Relaxed structures: Ta11Cr

Biaxial strain was applied to Ta11Cr in the (100) plane. Positive strain is tensile. Indices refer to the conventional cell of the ordered crystal (Cmmm). On the cubic axes of the simpler crystal in which Ta and Cr aren't told apart, (100) is of the type {110}. The atoms and the rest of the lattice relaxed, so that the only stress is the imposed one.

Ta11Cr (Cmmm), -0.8% biaxial strain in the (100) plane, relaxed in r2SCAN (VASP):
{"group": "Cmmm", "cell": {"a": 4.679, "b": 13.765, "c": 6.506}, "sites": [["Cr", "2d", 0, 0, 0.5], ["Ta", "2a", 0, 0, 0], ["Ta", "4i", 0, 0.3327, 0], ["Ta", "4j", 0, 0.3313, 0.5], ["Ta", "4l", 0, 0.5, 0.2603], ["Ta", "8n", 0, 0.1604, 0.2561]]}

Ta11Cr (Cmmm), -0.8% biaxial strain in the (100) plane, relaxed in PBEsol (VASP):
{"group": "Cmmm", "cell": {"a": 4.634, "b": 13.664, "c": 6.466}, "sites": [["Cr", "2d", 0, 0, 0.5], ["Ta", "2a", 0, 0, 0], ["Ta", "4i", 0, 0.3327, 0], ["Ta", "4j", 0, 0.3321, 0.5], ["Ta", "4l", 0, 0.5, 0.2593], ["Ta", "8n", 0, 0.1612, 0.2556]]}

Ta11Cr (Cmmm), +0.8% biaxial strain in the (100) plane, relaxed in r2SCAN (VASP):
{"group": "Cmmm", "cell": {"a": 4.588, "b": 13.987, "c": 6.611}, "sites": [["Cr", "2d", 0, 0, 0.5], ["Ta", "2a", 0, 0, 0], ["Ta", "4i", 0, 0.3323, 0], ["Ta", "4j", 0, 0.3306, 0.5], ["Ta", "4l", 0, 0.5, 0.2624], ["Ta", "8n", 0, 0.1605, 0.2557]]}

Ta11Cr (Cmmm), +0.8% biaxial strain in the (100) plane, relaxed in PBEsol (VASP):
{"group": "Cmmm", "cell": {"a": 4.55, "b": 13.884, "c": 6.57}, "sites": [["Cr", "2d", 0, 0, 0.5], ["Ta", "2a", 0, 0, 0], ["Ta", "4i", 0, 0.3326, 0], ["Ta", "4j", 0, 0.3319, 0.5], ["Ta", "4l", 0, 0.5, 0.2608], ["Ta", "8n", 0, 0.1616, 0.2552]]}

Ta11Cr (Cmmm), +1.6% biaxial strain in the (100) plane, relaxed in r2SCAN (VASP):
{"group": "Cmmm", "cell": {"a": 4.544, "b": 14.098, "c": 6.663}, "sites": [["Cr", "2d", 0, 0, 0.5], ["Ta", "2a", 0, 0, 0], ["Ta", "4i", 0, 0.3321, 0], ["Ta", "4j", 0, 0.3303, 0.5], ["Ta", "4l", 0, 0.5, 0.2635], ["Ta", "8n", 0, 0.1605, 0.2554]]}

Ta11Cr (Cmmm), +1.6% biaxial strain in the (100) plane, relaxed in PBEsol (VASP):
{"group": "Cmmm", "cell": {"a": 4.508, "b": 13.994, "c": 6.622}, "sites": [["Cr", "2d", 0, 0, 0.5], ["Ta", "2a", 0, 0, 0], ["Ta", "4i", 0, 0.3326, 0], ["Ta", "4j", 0, 0.3318, 0.5], ["Ta", "4l", 0, 0.5, 0.2618], ["Ta", "8n", 0, 0.1617, 0.2549]]}

Ta11Cr (Cmmm), +1.6% biaxial strain in the (100) plane, other dimensions held, relaxed in r2SCAN (VASP):
{"group": "Cmmm", "cell": {"a": 4.634, "b": 14.098, "c": 6.663}, "sites": [["Cr", "2d", 0, 0, 0.5], ["Ta", "2a", 0, 0, 0], ["Ta", "4i", 0, 0.3324, 0], ["Ta", "4j", 0, 0.3303, 0.5], ["Ta", "4l", 0, 0.5, 0.2627], ["Ta", "8n", 0, 0.1603, 0.2558]]}

Ta11Cr (Cmmm), +1.6% biaxial strain in the (100) plane, other dimensions held, relaxed in PBEsol (VASP):
{"group": "Cmmm", "cell": {"a": 4.591, "b": 13.994, "c": 6.622}, "sites": [["Cr", "2d", 0, 0, 0.5], ["Ta", "2a", 0, 0, 0], ["Ta", "4i", 0, 0.3327, 0], ["Ta", "4j", 0, 0.3317, 0.5], ["Ta", "4l", 0, 0.5, 0.2609], ["Ta", "8n", 0, 0.1615, 0.2552]]}
